Relaxed structures from a DFT study of interstitial H at the 1/2⟨110⟩ edge dislocation in Ir (Fm-3m)

They can include metastable forms and reference structures, such as a clean host or a free molecule. Learned potentials proposed many of the starting structures, and made any amorphous part.

The defect in the perfect supercell (HIr288), relaxed in PBEsol with the first 44 atoms held:
289
Lattice="21.6691 0 0 10.8345 19.9043 0 0 0 9.383" pbc="T T T"
Ir 10.835 0 0
Ir 10.835 6.635 0
Ir 18.96 13.27 0
Ir 21.669 13.27 0
Ir 24.378 13.27 0
Ir 9.48 8.846 0.782
Ir 12.189 8.846 0.782
Ir 20.315 15.481 0.782
Ir 23.023 15.481 0.782
Ir 10.835 4.423 1.564
Ir 16.252 11.058 1.564
Ir 27.086 11.058 1.564
Ir 21.669 17.693 1.564
Ir 9.48 6.635 2.346
Ir 12.189 6.635 2.346
Ir 20.315 13.27 2.346
Ir 23.023 13.27 2.346
Ir 10.835 2.212 3.128
Ir 8.126 8.846 3.128
Ir 10.835 8.846 3.128
Ir 13.543 8.846 3.128
Ir 21.669 15.481 3.128
Ir 10.835 0 4.692
Ir 10.835 6.635 4.692
Ir 18.96 13.27 4.692
Ir 21.669 13.27 4.692
Ir 24.378 13.27 4.692
Ir 9.48 8.846 5.473
Ir 12.189 8.846 5.473
Ir 20.315 15.481 5.473
Ir 23.023 15.481 5.473
Ir 10.835 4.423 6.255
Ir 16.252 11.058 6.255
Ir 27.086 11.058 6.255
Ir 21.669 17.693 6.255
Ir 9.48 6.635 7.037
Ir 12.189 6.635 7.037
Ir 20.315 13.27 7.037
Ir 23.023 13.27 7.037
Ir 10.835 2.212 7.819
Ir 8.126 8.846 7.819
Ir 10.835 8.846 7.819
Ir 13.543 8.846 7.819
Ir 21.669 15.481 7.819
Ir 5.422 0 0.001
Ir 8.127 0 0
Ir 13.542 0 0
Ir 16.247 0 0.001
Ir 5.418 6.636 0
Ir 8.127 6.635 0
Ir 13.543 6.635 0
Ir 16.251 6.636 0
Ir 18.959 6.638 0
Ir 24.379 6.637 -0.001
Ir 8.125 13.268 0
Ir 10.834 13.268 0.001
Ir 13.544 13.268 0
Ir 16.253 13.268 0
Ir 27.086 13.268 0
Ir 1.386 2.239 0.764
Ir 4.069 2.212 0.783
Ir 6.774 2.212 0.782
Ir 9.482 2.212 0.782
Ir 12.188 2.212 0.782
Ir 14.895 2.212 0.782
Ir 17.599 2.212 0.783
Ir 20.283 2.237 0.765
Ir 6.772 8.846 0.782
Ir 14.897 8.846 0.782
Ir 17.606 8.847 0.782
Ir 20.315 8.848 0.782
Ir 23.024 8.848 0.781
Ir 25.733 8.847 0.782
Ir 9.479 15.477 0.781
Ir 12.19 15.478 0.782
Ir 14.899 15.479 0.782
Ir 17.607 15.481 0.782
Ir 25.732 15.481 0.782
Ir 28.439 15.479 0.782
H 21.677 1.1 1.565
Ir 2.712 4.428 1.566
Ir 5.42 4.425 1.564
Ir 8.127 4.423 1.564
Ir 13.542 4.423 1.564
Ir 16.249 4.425 1.564
Ir 18.957 4.428 1.565
Ir 21.669 4.436 1.564
Ir 8.126 11.057 1.564
Ir 10.835 11.057 1.565
Ir 13.543 11.057 1.564
Ir 18.96 11.059 1.563
Ir 21.669 11.059 1.563
Ir 24.378 11.059 1.563
Ir 10.834 17.68 1.564
Ir 13.546 17.688 1.563
Ir 16.255 17.691 1.564
Ir 18.961 17.693 1.564
Ir 24.377 17.692 1.564
Ir 27.084 17.691 1.564
Ir 29.792 17.688 1.562
Ir 4.07 0 2.345
Ir 6.774 -0.001 2.346
Ir 9.482 0 2.346
Ir 12.188 0 2.346
Ir 14.895 -0.001 2.346
Ir 17.6 0 2.345
Ir 4.065 6.636 2.345
Ir 6.772 6.635 2.346
Ir 14.897 6.636 2.346
Ir 17.605 6.637 2.346
Ir 20.314 6.638 2.346
Ir 23.025 6.639 2.346
Ir 9.48 13.268 2.346
Ir 12.189 13.268 2.346
Ir 14.898 13.269 2.346
Ir 17.606 13.27 2.346
Ir 25.732 13.27 2.346
Ir 28.44 13.269 2.346
Ir 12.221 19.878 2.364
Ir 31.116 19.878 2.364
Ir 2.72 2.216 3.133
Ir 5.422 2.212 3.127
Ir 8.127 2.212 3.128
Ir 13.542 2.212 3.128
Ir 16.247 2.212 3.127
Ir 18.949 2.216 3.133
Ir 5.418 8.848 3.128
Ir 16.251 8.848 3.128
Ir 18.96 8.848 3.127
Ir 21.669 8.848 3.127
Ir 24.378 8.848 3.128
Ir 10.835 15.477 3.129
Ir 13.544 15.478 3.128
Ir 16.253 15.48 3.128
Ir 18.961 15.481 3.128
Ir 24.377 15.481 3.128
Ir 27.086 15.48 3.128
Ir 29.794 15.478 3.128
Ir 21.668 2.238 3.163
Ir 4.066 4.426 3.91
Ir 6.773 4.424 3.91
Ir 9.481 4.423 3.91
Ir 12.189 4.423 3.91
Ir 14.897 4.424 3.91
Ir 17.604 4.426 3.91
Ir 20.312 4.428 3.91
Ir 23.026 4.428 3.91
Ir 6.772 11.058 3.91
Ir 9.48 11.057 3.91
Ir 12.189 11.057 3.91
Ir 14.897 11.058 3.91
Ir 17.606 11.059 3.909
Ir 20.315 11.059 3.909
Ir 23.023 11.059 3.909
Ir 25.732 11.059 3.909
Ir 12.189 17.687 3.912
Ir 14.9 17.691 3.911
Ir 17.607 17.692 3.91
Ir 20.315 17.693 3.909
Ir 23.023 17.693 3.91
Ir 25.731 17.692 3.91
Ir 28.438 17.691 3.91
Ir 31.149 17.687 3.913
Ir 2.712 -0.001 4.695
Ir 5.42 -0.001 4.692
Ir 8.127 0 4.691
Ir 13.542 0 4.691
Ir 16.249 -0.001 4.692
Ir 18.957 -0.001 4.695
Ir 5.418 6.636 4.692
Ir 8.126 6.635 4.691
Ir 13.543 6.635 4.692
Ir 16.251 6.636 4.692
Ir 18.96 6.637 4.692
Ir 21.669 6.638 4.692
Ir 24.379 6.637 4.692
Ir 8.126 13.268 4.692
Ir 10.835 13.268 4.692
Ir 13.543 13.269 4.692
Ir 16.252 13.269 4.692
Ir 27.086 13.27 4.692
Ir 10.835 19.899 4.701
Ir 1.359 2.212 5.476
Ir 4.066 2.212 5.475
Ir 6.773 2.212 5.473
Ir 9.481 2.212 5.473
Ir 12.189 2.212 5.473
Ir 14.896 2.212 5.473
Ir 17.603 2.213 5.475
Ir 20.311 2.212 5.475
Ir 6.772 8.847 5.474
Ir 14.897 8.847 5.474
Ir 17.605 8.848 5.473
Ir 20.315 8.848 5.472
Ir 23.024 8.849 5.473
Ir 25.733 8.848 5.473
Ir 9.479 15.479 5.474
Ir 12.19 15.479 5.474
Ir 14.899 15.48 5.474
Ir 17.607 15.481 5.474
Ir 25.732 15.481 5.474
Ir 28.44 15.48 5.474
Ir 2.711 4.426 6.255
Ir 5.419 4.424 6.255
Ir 8.127 4.423 6.255
Ir 13.543 4.423 6.255
Ir 16.251 4.424 6.256
Ir 18.958 4.426 6.255
Ir 21.669 4.428 6.255
Ir 8.126 11.057 6.256
Ir 10.835 11.057 6.256
Ir 13.543 11.057 6.256
Ir 18.96 11.059 6.255
Ir 21.669 11.059 6.255
Ir 24.378 11.059 6.255
Ir 10.834 17.688 6.256
Ir 13.546 17.69 6.256
Ir 16.253 17.692 6.255
Ir 18.961 17.693 6.255
Ir 24.377 17.692 6.255
Ir 27.085 17.692 6.256
Ir 29.792 17.69 6.256
Ir 1.358 0 7.036
Ir 4.066 -0.001 7.036
Ir 6.773 0 7.038
Ir 9.481 0 7.037
Ir 12.189 0 7.037
Ir 14.896 -0.001 7.038
Ir 17.603 -0.001 7.036
Ir 20.311 0 7.036
Ir 4.064 6.636 7.037
Ir 6.772 6.635 7.037
Ir 14.897 6.635 7.037
Ir 17.605 6.636 7.037
Ir 20.314 6.637 7.037
Ir 23.024 6.637 7.037
Ir 9.48 13.267 7.038
Ir 12.189 13.267 7.038
Ir 14.898 13.268 7.037
Ir 17.607 13.269 7.037
Ir 25.732 13.269 7.037
Ir 28.44 13.268 7.037
Ir 2.712 2.212 7.816
Ir 5.42 2.212 7.819
Ir 8.127 2.212 7.819
Ir 13.542 2.212 7.82
Ir 16.249 2.212 7.819
Ir 18.957 2.212 7.816
Ir 21.669 2.217 7.81
Ir 5.418 8.847 7.819
Ir 16.252 8.847 7.819
Ir 18.96 8.847 7.819
Ir 21.669 8.848 7.818
Ir 24.378 8.848 7.819
Ir 10.835 15.477 7.819
Ir 13.544 15.479 7.819
Ir 16.253 15.48 7.819
Ir 18.961 15.481 7.819
Ir 24.377 15.481 7.819
Ir 27.085 15.48 7.819
Ir 29.794 15.479 7.819
Ir 4.066 4.425 8.6
Ir 6.773 4.424 8.601
Ir 9.481 4.423 8.601
Ir 12.189 4.423 8.601
Ir 14.897 4.424 8.601
Ir 17.604 4.425 8.601
Ir 20.315 4.428 8.599
Ir 23.023 4.428 8.599
Ir 6.771 11.057 8.601
Ir 9.48 11.057 8.602
Ir 12.189 11.057 8.602
Ir 14.898 11.057 8.601
Ir 17.606 11.058 8.601
Ir 20.315 11.059 8.601
Ir 23.023 11.059 8.601
Ir 25.732 11.058 8.601
Ir 12.192 17.688 8.601
Ir 14.9 17.69 8.601
Ir 17.607 17.692 8.601
Ir 20.315 17.693 8.601
Ir 23.023 17.692 8.601
Ir 25.731 17.692 8.601
Ir 28.438 17.69 8.601
Ir 31.146 17.688 8.601
Ir 10.834 19.878 9.347
Ir 21.669 6.638 9.382
Ir 13.554 19.9 9.378
Ir 29.784 19.9 9.378

The defect in the perfect supercell (HIr288), relaxed in PBEsol with the first 48 atoms held:
289
Lattice="21.6691 0 0 10.8345 19.9043 0 0 0 9.383" pbc="T T T"
Ir 10.835 6.635 0
Ir 13.543 6.635 0
Ir 21.669 13.27 0
Ir 24.378 13.27 0
Ir 12.189 2.212 0.782
Ir 9.48 8.846 0.782
Ir 12.189 8.846 0.782
Ir 14.898 8.846 0.782
Ir 23.023 15.481 0.782
Ir 18.96 11.058 1.564
Ir 27.086 11.058 1.564
Ir 12.189 0 2.346
Ir 12.189 6.635 2.346
Ir 20.315 13.27 2.346
Ir 23.023 13.27 2.346
Ir 25.732 13.27 2.346
Ir 10.835 8.846 3.128
Ir 13.543 8.846 3.128
Ir 12.189 4.423 3.91
Ir 6.772 11.058 3.91
Ir 17.606 11.058 3.91
Ir 20.315 11.058 3.91
Ir 25.732 11.058 3.91
Ir 23.023 17.693 3.91
Ir 10.835 6.635 4.692
Ir 13.543 6.635 4.692
Ir 21.669 13.27 4.692
Ir 24.378 13.27 4.692
Ir 12.189 2.212 5.473
Ir 9.48 8.846 5.473
Ir 12.189 8.846 5.473
Ir 14.898 8.846 5.473
Ir 23.023 15.481 5.473
Ir 18.96 11.058 6.255
Ir 27.086 11.058 6.255
Ir 12.189 0 7.037
Ir 12.189 6.635 7.037
Ir 20.315 13.27 7.037
Ir 23.023 13.27 7.037
Ir 25.732 13.27 7.037
Ir 10.835 8.846 7.819
Ir 13.543 8.846 7.819
Ir 12.189 4.423 8.601
Ir 6.772 11.058 8.601
Ir 17.606 11.058 8.601
Ir 20.315 11.058 8.601
Ir 25.732 11.058 8.601
Ir 23.023 17.693 8.601
Ir 5.437 -0.001 0.003
Ir 8.132 0 -0.001
Ir 10.837 0 0
Ir 13.541 0 0
Ir 16.246 0 -0.001
Ir 18.94 0 0.003
Ir 5.419 6.637 0
Ir 8.127 6.635 0
Ir 16.251 6.635 0
Ir 18.959 6.637 0
Ir 21.668 6.641 -0.001
Ir 24.379 6.641 0
Ir 8.125 13.268 0
Ir 10.834 13.267 0.001
Ir 13.543 13.267 0.001
Ir 16.253 13.268 0
Ir 18.961 13.269 0
Ir 27.086 13.269 0
H 1.353 0.556 0.783
Ir 4.071 2.216 0.784
Ir 6.776 2.213 0.782
Ir 9.482 2.212 0.782
Ir 14.896 2.212 0.782
Ir 17.602 2.213 0.782
Ir 20.306 2.216 0.783
Ir 1.356 2.313 0.783
Ir 6.772 8.847 0.782
Ir 17.606 8.847 0.782
Ir 20.314 8.848 0.782
Ir 23.023 8.849 0.782
Ir 25.733 8.848 0.782
Ir 9.478 15.477 0.783
Ir 12.189 15.478 0.783
Ir 14.899 15.478 0.783
Ir 17.608 15.479 0.782
Ir 20.315 15.481 0.782
Ir 25.731 15.48 0.782
Ir 28.439 15.48 0.783
Ir 2.718 4.439 1.57
Ir 5.42 4.426 1.564
Ir 8.127 4.424 1.564
Ir 10.835 4.424 1.564
Ir 13.543 4.424 1.564
Ir 16.251 4.424 1.564
Ir 18.958 4.426 1.565
Ir 21.66 4.438 1.569
Ir 8.126 11.058 1.565
Ir 10.834 11.057 1.565
Ir 13.543 11.057 1.565
Ir 16.252 11.058 1.565
Ir 21.669 11.059 1.563
Ir 24.378 11.059 1.564
Ir 10.831 17.684 1.566
Ir 13.546 17.684 1.567
Ir 16.256 17.69 1.566
Ir 18.963 17.692 1.564
Ir 21.67 17.693 1.564
Ir 24.377 17.693 1.564
Ir 27.084 17.692 1.564
Ir 29.791 17.69 1.566
Ir 6.778 0 2.345
Ir 9.482 0 2.345
Ir 14.896 0 2.346
Ir 17.6 -0.001 2.345
Ir 4.065 6.639 2.346
Ir 6.772 6.636 2.346
Ir 9.481 6.635 2.346
Ir 14.897 6.635 2.346
Ir 17.605 6.636 2.346
Ir 20.313 6.639 2.346
Ir 23.024 6.641 2.347
Ir 9.48 13.269 2.347
Ir 12.189 13.267 2.347
Ir 14.898 13.269 2.347
Ir 17.607 13.269 2.346
Ir 28.44 13.269 2.346
Ir 4.072 -0.001 2.35
Ir 20.306 0 2.35
Ir 12.188 19.87 2.44
Ir 2.714 2.216 3.133
Ir 5.42 2.212 3.128
Ir 8.128 2.212 3.128
Ir 10.835 2.212 3.128
Ir 13.543 2.212 3.128
Ir 16.25 2.212 3.128
Ir 18.958 2.212 3.128
Ir 21.664 2.216 3.133
Ir 5.419 8.849 3.128
Ir 8.127 8.847 3.128
Ir 16.251 8.847 3.128
Ir 18.959 8.849 3.128
Ir 21.669 8.849 3.127
Ir 24.378 8.848 3.127
Ir 10.834 15.477 3.13
Ir 13.544 15.477 3.129
Ir 16.253 15.479 3.129
Ir 18.961 15.481 3.128
Ir 21.669 15.481 3.128
Ir 24.377 15.481 3.128
Ir 27.086 15.481 3.128
Ir 29.793 15.479 3.129
Ir 4.065 4.426 3.912
Ir 6.773 4.424 3.91
Ir 9.481 4.423 3.91
Ir 14.897 4.423 3.91
Ir 17.605 4.424 3.91
Ir 20.313 4.427 3.912
Ir 23.023 4.427 3.912
Ir 9.48 11.057 3.91
Ir 12.189 11.057 3.911
Ir 14.898 11.057 3.91
Ir 23.023 11.06 3.909
Ir 12.189 17.677 3.92
Ir 14.901 17.689 3.91
Ir 17.608 17.692 3.91
Ir 20.316 17.693 3.909
Ir 25.731 17.692 3.91
Ir 28.438 17.692 3.91
Ir 31.146 17.689 3.911
Ir 2.718 -0.001 4.705
Ir 5.423 -0.001 4.692
Ir 8.127 0 4.691
Ir 10.835 0 4.692
Ir 13.543 0 4.692
Ir 16.25 0 4.691
Ir 18.955 -0.001 4.692
Ir 21.659 -0.001 4.705
Ir 5.419 6.637 4.692
Ir 8.127 6.635 4.692
Ir 16.251 6.635 4.692
Ir 18.959 6.637 4.692
Ir 21.669 6.638 4.692
Ir 24.378 6.638 4.692
Ir 8.125 13.268 4.692
Ir 10.835 13.267 4.693
Ir 13.543 13.267 4.693
Ir 16.253 13.268 4.692
Ir 18.961 13.269 4.692
Ir 27.086 13.269 4.691
Ir 1.355 2.214 5.476
Ir 4.066 2.214 5.474
Ir 6.774 2.213 5.473
Ir 9.481 2.212 5.473
Ir 14.897 2.212 5.473
Ir 17.604 2.213 5.473
Ir 20.311 2.213 5.474
Ir 6.772 8.847 5.474
Ir 17.606 8.847 5.474
Ir 20.314 8.848 5.473
Ir 25.733 8.848 5.473
Ir 23.023 8.85 5.472
Ir 9.479 15.478 5.474
Ir 12.188 15.476 5.477
Ir 14.899 15.478 5.474
Ir 17.607 15.479 5.473
Ir 20.315 15.481 5.473
Ir 25.731 15.481 5.473
Ir 28.439 15.479 5.474
Ir 2.71 4.427 6.254
Ir 5.419 4.425 6.255
Ir 8.127 4.424 6.255
Ir 10.835 4.423 6.255
Ir 13.543 4.423 6.255
Ir 16.251 4.424 6.256
Ir 18.959 4.425 6.255
Ir 21.668 4.427 6.255
Ir 8.126 11.057 6.256
Ir 10.835 11.056 6.256
Ir 13.543 11.056 6.256
Ir 16.252 11.057 6.256
Ir 21.669 11.059 6.255
Ir 24.378 11.059 6.255
Ir 10.832 17.688 6.258
Ir 13.545 17.688 6.258
Ir 16.257 17.689 6.254
Ir 18.963 17.692 6.255
Ir 21.67 17.693 6.255
Ir 24.377 17.693 6.255
Ir 27.084 17.692 6.255
Ir 29.79 17.689 6.254
Ir 1.354 -0.001 7.035
Ir 4.074 -0.001 7.027
Ir 6.777 0 7.036
Ir 9.482 0 7.037
Ir 14.896 0 7.038
Ir 17.6 -0.001 7.036
Ir 20.304 0 7.027
Ir 4.064 6.637 7.037
Ir 6.772 6.635 7.037
Ir 9.481 6.635 7.037
Ir 14.897 6.635 7.037
Ir 17.605 6.636 7.037
Ir 20.313 6.637 7.037
Ir 23.024 6.64 7.036
Ir 9.479 13.267 7.038
Ir 12.189 13.266 7.04
Ir 14.898 13.267 7.038
Ir 17.608 13.267 7.037
Ir 28.439 13.267 7.037
Ir 2.711 2.217 7.815
Ir 5.421 2.213 7.819
Ir 8.128 2.213 7.819
Ir 10.835 2.212 7.819
Ir 13.542 2.212 7.819
Ir 16.25 2.213 7.819
Ir 18.956 2.213 7.819
Ir 21.666 2.217 7.815
Ir 5.418 8.847 7.819
Ir 8.126 8.846 7.819
Ir 16.252 8.846 7.819
Ir 18.96 8.847 7.819
Ir 21.669 8.848 7.818
Ir 24.378 8.848 7.818
Ir 10.833 15.476 7.819
Ir 13.544 15.477 7.819
Ir 16.255 15.477 7.819
Ir 18.961 15.48 7.819
Ir 21.669 15.481 7.819
Ir 24.377 15.481 7.819
Ir 27.085 15.48 7.819
Ir 29.792 15.477 7.819
Ir 4.066 4.426 8.6
Ir 6.774 4.424 8.601
Ir 9.481 4.424 8.601
Ir 14.897 4.424 8.601
Ir 17.604 4.425 8.601
Ir 20.312 4.426 8.601
Ir 23.023 4.439 8.592
Ir 9.48 11.057 8.602
Ir 12.189 11.056 8.602
Ir 14.898 11.057 8.602
Ir 23.023 11.059 8.601
Ir 12.189 17.683 8.601
Ir 14.908 17.678 8.598
Ir 17.612 17.69 8.601
Ir 20.317 17.692 8.601
Ir 25.73 17.692 8.601
Ir 28.435 17.69 8.601
Ir 31.139 17.678 8.598
Ir 13.625 19.872 9.338
Ir 32.421 19.87 9.339
